Relaxed point defects in Al3BO6 (P21/m)

Each is one defect in a periodic cell, named by the atoms that it adds and removes. Nearby atoms may have rearranged, and its site needn't be the most stable one. Unless it was free, the lattice is the bulk crystal's, which may come from another functional.

One interstitial H atom (Al18B6HO36, net moment 1 μB), relaxed in r2SCAN with the lattice free:
61
Lattice="0 5.6413 0.0001 -0.1776 -0.0002 10.4782 10.6809 0 -0.1293" pbc="T T T"
B 2.756 4.208 -0.023
O 4.122 4.208 -0.012
O 6.745 1.388 0.103
Al 5.451 2.783 0.053
O 2.045 3.005 0.089
O 2.045 5.412 0.089
Al 5.451 5.634 0.053
B 8.188 1.388 0.194
O 4.276 1.388 0.517
Al 2.435 1.388 0.892
O 10.577 4.208 1.012
O 0.424 1.388 1.099
O 8.563 1.387 1.685
O 5.488 3.02 1.946
O 5.488 5.396 1.946
Al 4.777 1.388 2.42
H 7.767 1.387 2.357
B 10.589 4.208 2.367
O 2.953 1.388 2.642
Al 10.115 1.388 2.565
B 5.423 4.208 2.664
O 10.593 3.041 3.071
O 10.593 5.376 3.071
O 5.248 4.208 3.993
O 5.284 1.387 4.116
Al 2.597 1.388 4.431
Al 7.448 1.388 4.486
O 9.269 1.387 4.451
O 0.935 1.388 4.884
Al 10.471 2.813 4.999
Al 10.471 5.603 4.999
O 3.292 2.804 5.158
O 9.278 4.208 5.187
O 3.292 5.613 5.158
Al 5.119 2.801 5.318
Al 5.119 5.615 5.318
O 6.968 2.778 5.443
O 6.968 5.639 5.444
O 0.962 4.208 5.541
Al 7.766 4.208 6.009
Al 2.723 4.208 6.07
O 4.944 4.208 6.509
O 5.027 1.388 6.61
O 10.438 0.207 6.926
O 10.438 2.568 6.926
Al 0.503 4.208 7.541
B -0.119 1.388 7.745
O 2.219 4.208 7.746
O 7.489 4.208 7.787
B 5.05 1.388 7.949
Al 5.682 4.208 8.12
O 5.091 0.203 8.663
O 5.09 2.572 8.663
O 10.359 4.208 9.047
O 0.14 1.388 9.095
Al 8.137 4.208 9.469
O 8.674 0.169 10.117
O 8.674 2.606 10.118
O 6.373 4.208 10.053
Al -0.094 2.801 10.349
Al -0.093 5.616 10.349
